Relaxed structures: Pcca BiGaO3(100) on P21/c TaON(100)

1 cell of BiGaO3(100) on 2 of TaON(100), with [010] along [001]; the film is strained by +1.9% and +0.6% in the plane and −0.4% along its normal. The learned potential PET-MAD placed the film on the substrate, for up to three pairs of terminations. DFT then relaxed up to 6 Å on each side of the interface, with the rest of the substrate held and the rest of the film rigid, and the same atoms of each slab alone.

The interface (14 Bi, 14 Ga, 32 N, 74 O and 32 Ta atoms), relaxed in r2SCAN+rVV10:
166
Lattice="0 5.1739 0 -10.0627 0 0 0 0 51.2" pbc="T T F"
O -8.894 0.209 6.802
O -3.862 0.209 6.802
O -8.714 2.797 6.802
O -3.683 2.797 6.802
Ta -7.905 1.401 7.944
Ta -2.874 1.401 7.944
Ta -9.705 3.987 7.947
Ta -4.674 3.987 7.947
N -6.296 0.172 8.535
N -1.264 0.172 8.535
N -6.283 2.757 8.537
N -1.252 2.757 8.537
N -8.768 0.059 9.289
N -3.737 0.059 9.289
N -8.843 2.645 9.29
N -3.812 2.645 9.29
Ta -5.309 1.399 9.904
Ta -0.277 1.399 9.904
Ta -7.27 3.986 9.902
Ta -2.238 3.986 9.902
O -6.667 2.288 11.03
O -1.636 2.288 11.03
O -5.911 4.875 11.029
O -0.88 4.875 11.029
O -9.205 1.373 11.682
O -4.174 1.373 11.682
O -8.403 3.96 11.681
O -3.372 3.96 11.681
Ta -7.772 2.242 12.786
Ta -2.74 2.242 12.786
Ta -9.838 4.829 12.786
Ta -4.807 4.829 12.786
N -6.321 0.995 13.517
N -1.29 0.995 13.517
N -6.257 3.582 13.517
N -1.226 3.582 13.517
N -8.773 0.886 14.076
N -3.742 0.886 14.076
N -8.837 3.473 14.076
N -3.805 3.473 14.076
Ta -5.256 2.226 14.808
Ta -0.225 2.226 14.808
Ta -7.322 4.813 14.808
Ta -2.291 4.813 14.808
O -5.895 0.496 15.932
O -0.864 0.496 15.932
O -6.683 3.083 15.932
O -1.652 3.083 15.932
O -9.199 2.208 16.55
O -4.168 2.208 16.55
O -8.411 4.795 16.55
O -3.379 4.795 16.55
Ta -9.838 0.478 17.674
Ta -4.807 0.478 17.674
Ta -7.772 3.065 17.674
Ta -2.74 3.065 17.674
N -6.321 1.818 18.405
N -1.29 1.818 18.405
N -6.257 4.405 18.405
N -1.226 4.405 18.405
N -8.773 1.709 18.965
N -3.742 1.709 18.965
N -8.837 4.296 18.965
N -3.805 4.296 18.965
Ta -7.322 0.463 19.696
Ta -2.291 0.463 19.696
Ta -5.256 3.049 19.696
Ta -0.225 3.049 19.696
O -5.896 1.328 20.811
O -0.867 1.314 20.826
O -6.687 3.91 20.811
O -1.648 3.898 20.825
O -8.438 0.436 21.439
O -3.37 0.442 21.429
O -9.214 3.028 21.441
O -4.154 3.03 21.447
Ta -4.784 1.303 22.536
Ta -7.813 3.9 22.544
Ta -9.851 1.281 22.592
Ta -2.701 3.873 22.578
N -6.285 0.085 23.212
N -1.211 0.028 23.31
N -1.298 2.598 23.323
N -6.334 2.661 23.261
N -8.774 2.525 23.85
N -3.816 5.12 23.81
N -3.752 2.534 23.89
N -8.805 5.105 23.907
Ta -5.296 3.909 24.442
Ta -2.327 1.247 24.641
Ta -7.271 1.338 24.604
Ta -0.201 3.81 24.613
O -1.84 4.513 25.552
O -6.234 5.05 25.698
O -0.9 1.954 25.766
O -5.884 2.472 25.764
O -8.251 1.352 26.316
O -3.47 1.161 26.398
O -9.375 3.775 26.398
Ga -4.853 2.026 27.333
Ga -9.814 2.142 27.362
Bi -7.713 4.77 27.431
Bi -2.351 4.791 27.605
O -4.238 3.728 27.861
O -9.564 0.512 28.265
O -1.25 2.722 28.522
O -6.182 1.419 28.564
O -8.61 3.043 29.049
O -3.569 1.02 29.122
Ga -7.396 1.96 29.943
Ga -2.313 2.108 29.931
Bi -4.919 4.714 29.893
Bi -9.993 4.48 30.002
O -3.164 3.601 30.635
O -8.146 0.394 30.651
O -1.307 1.328 31.285
O -6.358 2.664 31.332
O -4.317 0.571 31.83
O -9.333 3.344 31.826
Ga -0.188 1.958 32.648
Ga -5.22 1.957 32.664
Bi -7.71 4.526 32.655
Bi -2.678 4.53 32.656
O -9.355 0.563 33.476
O -4.307 3.349 33.481
O -6.279 1.246 34.036
O -1.297 2.684 33.974
O -3.276 0.581 34.523
O -8.3 3.355 34.525
Ga -2.361 1.971 35.342
Bi -4.906 4.575 35.348
Ga -7.392 1.97 35.36
Bi -9.938 4.574 35.352
O -8.306 0.578 36.175
O -3.263 3.362 36.171
O -1.25 1.247 36.666
O -6.332 2.683 36.729
O -4.317 0.571 37.22
O -9.333 3.344 37.216
Ga -0.188 1.958 38.037
Bi -7.71 4.526 38.045
Bi -2.678 4.53 38.045
Ga -5.22 1.957 38.054
O -9.355 0.563 38.866
O -4.307 3.349 38.87
O -6.411 1.2 39.302
O -1.252 2.696 39.38
O -3.304 0.599 39.863
O -8.231 3.439 40.039
Ga -2.351 1.919 40.688
Ga -7.328 1.972 40.723
Bi -10.029 4.502 40.718
Bi -4.913 4.507 40.779
O -3.08 3.425 41.512
O -8.453 0.843 41.78
O -5.932 2.597 41.775
O -1.283 1.13 41.974
O -4.286 0.337 42.727
O -9.7 3.57 42.683
Ga -9.864 1.788 42.85
Ga -5.236 1.85 43.352
Bi -2.764 4.257 43.495
Bi -7.926 4.915 43.906
O -6.697 1.345 44.273
O -4.073 2.903 44.253
O -9.561 0.882 44.381

The strained slab of Pcca BiGaO3(100) alone (14 Bi, 14 Ga and 42 O atoms), relaxed in r2SCAN+rVV10:
70
Lattice="0 5.1739 0 -10.0627 0 0 0 0 32" pbc="T T F"
O -9.57 3.048 6.979
O -4.054 1.04 7.124
O -6.722 2.534 7.109
Bi -7.923 4.152 7.473
Bi -2.765 4.822 7.861
Ga -5.239 2.066 8.017
Ga -9.902 2.15 8.508
O -4.323 3.607 8.614
O -9.769 0.366 8.68
O -1.343 2.81 9.339
O -5.928 1.343 9.608
O -8.466 3.07 9.576
O -3.086 0.48 9.848
Ga -7.347 1.948 10.642
Ga -2.363 2 10.646
Bi -10.051 4.622 10.645
Bi -4.92 4.597 10.581
O -8.244 0.468 11.297
O -3.329 3.294 11.494
O -1.208 1.238 11.907
O -6.448 2.701 12.088
O -4.323 0.57 12.479
O -9.339 3.343 12.475
Ga -5.226 1.956 13.313
Ga -0.195 1.958 13.297
Bi -7.717 4.525 13.304
Bi -2.685 4.529 13.305
O -9.362 0.562 14.125
O -4.314 3.348 14.13
O -1.304 2.683 14.623
O -6.286 1.245 14.685
O -3.283 0.58 15.172
O -8.307 3.354 15.174
Ga -7.399 1.97 16.009
Ga -2.368 1.97 15.991
Bi -9.944 4.573 16.001
Bi -4.913 4.574 15.997
O -8.312 0.577 16.824
O -3.27 3.361 16.821
O -1.257 1.246 17.316
O -6.338 2.682 17.378
O -4.323 0.57 17.869
O -9.339 3.343 17.865
Ga -5.226 1.956 18.703
Ga -0.195 1.958 18.686
Bi -7.717 4.525 18.694
Bi -2.685 4.529 18.695
O -9.362 0.562 19.515
O -4.314 3.348 19.52
O -6.417 1.199 19.951
O -1.259 2.695 20.03
O -3.31 0.598 20.512
O -8.238 3.438 20.688
Ga -2.357 1.918 21.337
Ga -7.335 1.971 21.372
Bi -10.036 4.501 21.367
Bi -4.92 4.506 21.428
O -3.087 3.424 22.161
O -8.459 0.842 22.429
O -5.939 2.596 22.424
O -1.29 1.129 22.623
O -9.706 3.569 23.332
O -4.293 0.336 23.376
Ga -9.871 1.787 23.499
Ga -5.242 1.849 24.001
Bi -2.771 4.256 24.144
Bi -7.933 4.914 24.556
O -6.703 1.344 24.922
O -4.08 2.902 24.902
O -9.568 0.881 25.03
